Relaxed structures from a DFT study of gaseous PO2Br; name: bromodioxophosphorus

They can include metastable forms and fragments. An ion may have rearranged or come apart. Learned potentials proposed many of the starting structures.

The neutral form of PO2Br (1 Br, 2 O and 1 P atoms, singlet), relaxed in ωB97X-D3(BJ):
4
pbc="F F F"
P -0.17 -0.017 -0.185
O -0.505 -1.386 -0.523
O -0.597 1.279 -0.676
Br 1.272 0.124 1.384

The cation of PO2Br (1 Br, 2 O and 1 P atoms, charge +1, doublet), relaxed in ωB97X-D3(BJ):
4
pbc="F F F"
P -0.151 0.125 -0.17
O -0.55 -1.34 -0.263
O -0.609 1.297 -0.851
Br 1.311 -0.082 1.284

The anion of PO2Br (1 Br, 2 O and 1 P atoms, charge -1, doublet), relaxed in ωB97X-D3(BJ):
4
pbc="F F F"
P -0.443 0.127 -0.11
O -0.84 -1.29 -0.324
O 0.039 1.046 -1.175
Br 1.244 0.117 1.609
